Relaxed surfaces of GaZr4N3 (P63/mmc)

Miller indices refer to the conventional cell with roughly a = 3.3 Å, c = 24.7 Å. A slab's termination, or an adsorbate's site, needn't be the most stable one. Unless it was free, the lattice is the bulk crystal's, which may come from another functional.

A (0001) slab with OH added as an adsorbate (Ga8HN24OZr32), relaxed in RPBE with the first 32 atoms held:
66
Lattice="6.5414 0 0 -3.2707 5.665 0 0 0 37.6272" pbc="T T F"
Ga 1.635 0.944 6.243
Ga 4.906 0.944 6.243
Ga 0 3.777 6.243
Ga 3.271 3.777 6.243
Zr 0 0 8.533
Zr 3.271 0 8.533
Zr -1.635 2.832 8.533
Zr 1.635 2.832 8.533
N 0 1.888 9.814
N 3.271 1.888 9.814
N -1.635 4.721 9.814
N 1.635 4.721 9.814
Zr 1.635 0.944 11.105
Zr 4.906 0.944 11.105
Zr 0 3.777 11.105
Zr 3.271 3.777 11.105
N 0 0 12.478
N 3.271 0 12.478
N -1.635 2.832 12.478
N 1.635 2.832 12.478
Zr 0 1.888 13.851
Zr 3.271 1.888 13.851
Zr -1.635 4.721 13.851
Zr 1.635 4.721 13.851
N 1.635 0.944 15.142
N 4.906 0.944 15.142
N 0 3.777 15.142
N 3.271 3.777 15.142
Zr 0 0 16.421
Zr 3.271 0 16.421
Zr -1.635 2.832 16.421
Zr 1.635 2.832 16.421
Ga -0.001 1.889 18.699
Ga 3.27 1.889 18.699
Ga -1.636 4.722 18.699
Ga 1.635 4.722 18.699
Zr 0 0.001 20.979
Zr 3.269 0.001 20.979
Zr -1.636 2.835 20.979
Zr 1.635 2.834 20.978
N 1.635 0.946 22.254
N 4.905 0.946 22.256
N -0.001 3.778 22.254
N 3.27 3.778 22.254
Zr 0 1.89 23.538
Zr 3.269 1.89 23.538
Zr -1.636 4.723 23.543
Zr 1.634 4.722 23.538
N -0.001 0.002 24.919
N 3.27 0.002 24.919
N -1.636 2.834 24.919
N 1.634 2.834 24.915
Zr 4.905 0.946 26.291
Zr 1.634 0.957 26.29
Zr 0.009 3.773 26.29
Zr 3.26 3.773 26.29
N -1.636 4.723 27.543
N -0.008 1.886 27.567
N 3.277 1.886 27.567
N 1.634 4.731 27.567
Zr 1.635 2.834 28.812
Zr -1.636 2.847 28.864
Zr -3.261 5.661 28.863
Zr -0.012 5.661 28.863
O -1.636 4.723 30.217
H -1.636 4.723 31.187

A (0001) slab with OH added as an adsorbate (Ga8HN24OZr32), relaxed in RPBE with the first 32 atoms held:
66
Lattice="6.5414 0 0 -3.2707 5.665 0 0 0 37.6272" pbc="T T F"
Ga 1.635 0.944 6.243
Ga 4.906 0.944 6.243
Ga 0 3.777 6.243
Ga 3.271 3.777 6.243
Zr 0 0 8.533
Zr 3.271 0 8.533
Zr -1.635 2.832 8.533
Zr 1.635 2.832 8.533
N 0 1.888 9.814
N 3.271 1.888 9.814
N -1.635 4.721 9.814
N 1.635 4.721 9.814
Zr 1.635 0.944 11.105
Zr 4.906 0.944 11.105
Zr 0 3.777 11.105
Zr 3.271 3.777 11.105
N 0 0 12.478
N 3.271 0 12.478
N -1.635 2.832 12.478
N 1.635 2.832 12.478
Zr 0 1.888 13.851
Zr 3.271 1.888 13.851
Zr -1.635 4.721 13.851
Zr 1.635 4.721 13.851
N 1.635 0.944 15.142
N 4.906 0.944 15.142
N 0 3.777 15.142
N 3.271 3.777 15.142
Zr 0 0 16.421
Zr 3.271 0 16.421
Zr -1.635 2.832 16.421
Zr 1.635 2.832 16.421
Ga -0.001 1.89 18.701
Ga 3.272 1.89 18.701
Ga -1.635 4.721 18.701
Ga 1.636 4.722 18.701
Zr 0.001 0.003 20.975
Zr 3.272 0.003 20.975
Zr -1.634 2.835 20.976
Zr 1.636 2.836 20.975
N 1.637 0.947 22.262
N 4.907 0.944 22.254
N 0.004 3.782 22.254
N 3.269 3.782 22.254
Zr -0.006 1.895 23.544
Zr 3.279 1.895 23.544
Zr -1.634 4.716 23.544
Zr 1.637 4.724 23.547
N 0.002 0.004 24.909
N 3.271 0.004 24.909
N -1.634 2.836 24.892
N 1.637 2.835 24.909
Zr 1.637 0.947 26.281
Zr 4.907 0.952 26.289
Zr -0.002 3.778 26.289
Zr 3.276 3.778 26.289
N 1.637 4.724 27.55
N 0.009 1.887 27.585
N 3.264 1.887 27.585
N -1.634 4.733 27.585
Zr 0.002 0.004 28.841
Zr 3.271 0.004 28.841
Zr -1.634 2.836 28.793
Zr 1.636 2.834 28.84
O 1.637 0.947 30.191
H 1.637 0.947 31.159
